Relaxed structures: Fm-3m NaF(100) on C2/m MgV2O6(001)

8 cells of NaF(100) on 5 of MgV2O6(001), with [010] along [100]; the film is strained by +1.7% and −4.6% in the plane and +0.8% along its normal. The learned potential PET-MAD placed the film on the substrate, for up to three pairs of terminations. DFT then relaxed up to 6 Å on each side of the interface, with the rest of the substrate held and the rest of the film rigid, and the same atoms of each slab alone.

The interface (64 F, 15 Mg, 64 Na, 90 O and 30 V atoms), relaxed in r2SCAN+rVV10:
263
Lattice="0 9.2424 0 -8.672 4.6212 0 0 0 50.4" pbc="T T F"
O -1.734 1.05 7.056
O -6.937 5.671 7.056
O -3.468 5.671 7.056
O -8.671 10.292 7.056
O -5.202 10.292 7.056
V -8.669 5.907 7.704
V -5.2 5.907 7.704
V -1.731 5.907 7.704
V -6.934 10.528 7.704
V -3.466 10.528 7.704
O -3.464 2.837 8.181
O -8.668 7.458 8.181
O -5.199 7.458 8.181
O -1.73 7.458 8.181
O -6.933 12.08 8.181
O -8.669 4.99 9.104
O -5.2 4.99 9.104
O -1.731 4.99 9.104
O -6.934 9.611 9.104
O -3.466 9.611 9.104
Mg -6.941 3.938 9.866
Mg -3.472 3.938 9.866
Mg -0.003 3.938 9.866
Mg -5.207 8.56 9.866
Mg -1.738 8.56 9.866
O -5.202 2.803 10.57
O -1.733 2.803 10.57
O -6.936 7.424 10.57
O -3.468 7.424 10.57
O -8.671 12.045 10.57
O -6.936 4.976 11.608
O -3.467 4.976 11.608
O -8.671 9.597 11.608
O -5.202 9.597 11.608
O -1.733 9.597 11.608
V -1.733 1.974 12.014
V -6.936 6.595 12.014
V -3.467 6.595 12.014
V -8.67 11.216 12.014
V -5.202 11.216 12.014
O -3.469 2.224 12.56
O 0 2.224 12.56
O -5.203 6.846 12.56
O -1.734 6.846 12.56
O -6.938 11.467 12.56
O -5.203 3.664 13.308
O -1.734 3.664 13.308
O -6.938 8.285 13.308
O -3.469 8.285 13.308
O 0 8.285 13.308
V -6.938 3.927 13.842
V -3.469 3.927 13.842
V 0 3.927 13.842
V -5.203 8.548 13.842
V -1.734 8.548 13.842
O -1.734 0.936 14.238
O -6.938 5.557 14.238
O -3.469 5.557 14.238
O 0 5.557 14.238
O -5.203 10.178 14.238
O -3.469 3.097 15.299
O 0 3.097 15.299
O -5.203 7.718 15.299
O -1.734 7.718 15.299
O -6.938 12.339 15.299
Mg -1.734 1.963 15.973
Mg -6.938 6.584 15.973
Mg -3.469 6.584 15.973
Mg 0 6.584 15.973
Mg -5.203 11.205 15.973
O 0 0.829 16.646
O -5.203 5.45 16.646
O -1.734 5.45 16.646
O -6.938 10.071 16.646
O -3.469 10.071 16.646
O -5.203 2.989 17.708
O -1.734 2.989 17.708
O -6.938 7.611 17.708
O -3.469 7.611 17.708
O 0 7.611 17.708
V -5.203 4.62 18.104
V -1.734 4.62 18.104
V -6.938 9.241 18.104
V -3.469 9.241 18.104
V 0 9.241 18.104
O -6.938 4.883 18.637
O -3.469 4.883 18.637
O 0 4.883 18.637
O -5.203 9.504 18.637
O -1.734 9.504 18.637
O 0 1.701 19.386
O -5.203 6.322 19.386
O -1.734 6.322 19.386
O -6.938 10.943 19.386
O -3.469 10.943 19.386
V -1.734 1.965 19.922
V -6.93 6.587 19.919
V -3.463 6.568 19.936
V -0.006 6.568 19.936
V -5.21 11.208 19.919
O -5.192 3.589 20.312
O -1.734 3.58 20.345
O -6.949 8.211 20.312
O -3.459 8.19 20.327
O -0.01 8.19 20.327
O -1.734 1.173 21.397
O -3.455 5.703 21.363
O -0.014 5.703 21.363
O -6.945 5.781 21.378
O -5.195 10.403 21.379
Mg -8.665 4.667 22.038
Mg -3.474 9.288 22.038
Mg -5.222 4.562 22.072
Mg -1.733 4.558 22.107
Mg -6.917 9.184 22.072
O -5.13 8.128 22.643
O -7.009 12.749 22.644
O -1.733 8.197 22.674
O -3.532 3.493 22.993
O -8.605 8.114 22.993
O -5.07 5.652 23.723
O -1.734 5.71 23.719
O -7.069 10.273 23.724
O -8.528 5.651 23.896
O -3.609 10.273 23.896
V -5.068 7.25 24.072
V -1.733 7.302 24.084
V -7.07 11.871 24.074
V -3.524 2.579 24.396
V -8.613 7.199 24.396
O -1.732 2.756 24.801
O -6.613 7.534 24.799
O -3.364 7.61 24.814
O -0.103 7.61 24.815
O -5.524 12.153 24.8
F -3.744 2.603 26.425
F -8.388 7.221 26.425
Na -8.265 4.633 26.726
Na -3.861 9.252 26.722
Na -3.922 4.947 27.056
Na -8.202 9.567 27.052
Na -1.73 2.535 27.191
F -6.124 4.87 27.219
Na -6.154 7.163 27.17
F -6.001 9.489 27.218
F -1.728 9.46 27.204
Na -5.971 11.785 27.17
F -1.726 4.853 27.259
Na -1.725 7.137 27.324
F -3.96 7.114 27.382
F -8.163 11.735 27.38
F -1.726 2.521 29.453
Na -6.083 4.834 29.461
F -3.902 4.76 29.476
Na -1.725 4.848 29.501
F -8.244 4.87 29.545
F -6.115 7.145 29.499
F -8.221 9.382 29.475
Na -1.726 9.425 29.466
Na -6.039 9.454 29.46
F -3.879 9.491 29.546
F -6.007 11.766 29.499
Na -3.872 2.494 29.635
Na -8.251 7.115 29.634
F -1.725 7.132 29.58
Na -3.923 7.156 29.552
Na -8.199 11.777 29.551
Na -1.725 2.507 31.84
Na -8.23 4.815 31.828
F -6.061 4.825 31.817
Na -3.896 4.828 31.813
F -1.725 4.812 31.819
Na -6.066 7.136 31.825
F -3.9 7.127 31.838
Na -1.725 7.139 31.837
Na -8.226 9.449 31.813
F -6.061 9.447 31.817
Na -3.892 9.436 31.829
F -1.725 9.455 31.831
F -8.222 11.748 31.838
Na -6.056 11.757 31.825
F -3.886 2.517 31.863
F -8.235 7.138 31.862
Na -3.893 2.512 34.136
F -1.725 2.512 34.136
F -8.229 4.823 34.136
Na -6.061 4.823 34.136
F -3.893 4.823 34.136
Na -1.725 4.823 34.136
Na -8.229 7.133 34.136
F -6.061 7.133 34.136
Na -3.893 7.133 34.136
F -1.725 7.133 34.136
F -8.229 9.444 34.136
Na -6.061 9.444 34.136
F -3.893 9.444 34.136
Na -1.725 9.444 34.136
Na -8.229 11.754 34.136
F -6.061 11.754 34.136
F -3.893 2.512 36.428
Na -1.725 2.512 36.428
Na -8.229 4.823 36.428
F -6.061 4.823 36.428
Na -3.893 4.823 36.428
F -1.725 4.823 36.428
F -8.229 7.133 36.428
Na -6.061 7.133 36.428
F -3.893 7.133 36.428
Na -1.725 7.133 36.428
Na -8.229 9.444 36.428
F -6.061 9.444 36.428
Na -3.893 9.444 36.428
F -1.725 9.444 36.428
F -8.229 11.754 36.428
Na -6.061 11.754 36.428
Na -3.893 2.512 38.72
F -1.725 2.512 38.72
F -8.229 4.823 38.72
Na -6.061 4.823 38.72
F -3.893 4.823 38.72
Na -1.725 4.823 38.72
Na -8.229 7.133 38.72
F -6.061 7.133 38.72
Na -3.893 7.133 38.72
F -1.725 7.133 38.72
F -8.229 9.444 38.72
Na -6.061 9.444 38.72
F -3.893 9.444 38.72
Na -1.725 9.444 38.72
Na -8.229 11.754 38.72
F -6.061 11.754 38.72
F -3.886 2.515 41.02
Na -1.72 2.517 41.027
Na -8.224 4.828 41.027
F -6.054 4.825 41.02
Na -3.888 4.828 41.027
F -1.718 4.825 41.02
F -8.222 7.136 41.02
Na -6.056 7.138 41.027
F -3.886 7.136 41.02
Na -1.72 7.138 41.027
Na -8.224 9.449 41.027
F -6.054 9.446 41.02
Na -3.888 9.449 41.027
F -1.718 9.446 41.02
F -8.222 11.757 41.02
Na -6.056 11.76 41.027
Na -3.893 2.511 43.312
Na -6.061 4.822 43.312
Na -1.725 4.822 43.312
Na -8.229 7.133 43.312
Na -3.893 7.133 43.312
Na -6.061 9.443 43.312
Na -1.725 9.443 43.312
Na -8.229 11.754 43.312
F -1.724 2.511 43.351
F -8.228 4.822 43.351
F -3.892 4.822 43.351
F -6.06 7.132 43.351
F -1.724 7.132 43.351
F -8.228 9.443 43.351
F -3.892 9.443 43.351
F -6.06 11.753 43.351

The strained slab of Fm-3m NaF(100) alone (64 F and 64 Na atoms), relaxed in r2SCAN+rVV10:
128
Lattice="0 9.2424 0 -8.672 4.6212 0 0 0 30.24" pbc="T T F"
F -3.891 2.51 7.06
Na -1.723 2.511 7.077
Na -8.227 4.82 7.079
F -6.059 4.821 7.06
Na -3.89 4.821 7.075
F -1.723 4.821 7.061
F -8.227 7.132 7.063
Na -6.059 7.133 7.075
F -3.891 7.132 7.06
Na -1.723 7.132 7.078
Na -8.227 9.443 7.08
F -6.059 9.442 7.06
Na -3.891 9.442 7.076
F -1.723 9.442 7.061
F -8.227 11.753 7.064
Na -6.059 11.754 7.077
Na -3.891 2.51 9.371
F -1.723 2.511 9.375
F -8.227 4.821 9.377
Na -6.059 4.82 9.369
F -3.891 4.822 9.375
Na -1.724 4.822 9.371
Na -8.227 7.131 9.373
F -6.059 7.132 9.375
Na -3.892 7.132 9.372
F -1.723 7.132 9.377
F -8.227 9.443 9.377
Na -6.059 9.441 9.37
F -3.891 9.442 9.375
Na -1.724 9.443 9.372
Na -8.227 11.754 9.377
F -6.059 11.753 9.375
F -3.89 2.511 11.678
Na -1.723 2.512 11.68
Na -8.226 4.821 11.681
F -6.059 4.822 11.678
Na -3.891 4.823 11.679
F -1.722 4.821 11.679
F -8.226 7.132 11.679
Na -6.059 7.132 11.678
F -3.89 7.133 11.679
Na -1.722 7.133 11.68
Na -8.226 9.442 11.68
F -6.059 9.443 11.678
Na -3.89 9.444 11.677
F -1.722 9.443 11.679
F -8.226 11.753 11.68
Na -6.058 11.753 11.678
Na -3.89 2.51 13.982
F -1.722 2.51 13.982
F -8.226 4.821 13.982
Na -6.058 4.821 13.982
F -3.89 4.821 13.982
Na -1.722 4.821 13.982
Na -8.226 7.132 13.982
F -6.058 7.132 13.982
Na -3.89 7.132 13.982
F -1.722 7.132 13.982
F -8.226 9.442 13.982
Na -6.058 9.442 13.982
F -3.89 9.442 13.982
Na -1.722 9.442 13.982
Na -8.226 11.753 13.982
F -6.058 11.753 13.982
F -3.89 2.51 16.273
Na -1.722 2.51 16.273
Na -8.226 4.821 16.273
F -6.058 4.821 16.273
Na -3.89 4.821 16.273
F -1.722 4.821 16.273
F -8.226 7.132 16.273
Na -6.058 7.132 16.273
F -3.89 7.132 16.273
Na -1.722 7.132 16.273
Na -8.226 9.442 16.273
F -6.058 9.442 16.273
Na -3.89 9.442 16.273
F -1.722 9.442 16.273
F -8.226 11.753 16.273
Na -6.058 11.753 16.273
Na -3.89 2.51 18.565
F -1.722 2.51 18.565
F -8.226 4.821 18.565
Na -6.058 4.821 18.565
F -3.89 4.821 18.565
Na -1.722 4.821 18.565
Na -8.226 7.132 18.565
F -6.058 7.132 18.565
Na -3.89 7.132 18.565
F -1.722 7.132 18.565
F -8.226 9.442 18.565
Na -6.058 9.442 18.565
F -3.89 9.442 18.565
Na -1.722 9.442 18.565
Na -8.226 11.753 18.565
F -6.058 11.753 18.565
F -3.883 2.513 20.865
Na -1.717 2.516 20.872
Na -8.221 4.826 20.872
F -6.051 4.824 20.865
Na -3.885 4.826 20.872
F -1.715 4.824 20.865
F -8.219 7.134 20.865
Na -6.053 7.137 20.872
F -3.883 7.134 20.865
Na -1.717 7.137 20.872
Na -8.221 9.447 20.872
F -6.051 9.445 20.865
Na -3.885 9.448 20.872
F -1.715 9.445 20.865
F -8.219 11.755 20.865
Na -6.053 11.758 20.872
Na -3.89 2.51 23.157
F -1.721 2.51 23.196
F -8.225 4.82 23.196
Na -6.058 4.821 23.157
F -3.889 4.82 23.196
Na -1.722 4.821 23.157
Na -8.226 7.131 23.157
F -6.057 7.131 23.196
Na -3.89 7.131 23.157
F -1.721 7.131 23.196
F -8.225 9.441 23.196
Na -6.058 9.442 23.157
F -3.889 9.441 23.196
Na -1.722 9.442 23.157
Na -8.226 11.752 23.157
F -6.057 11.752 23.196
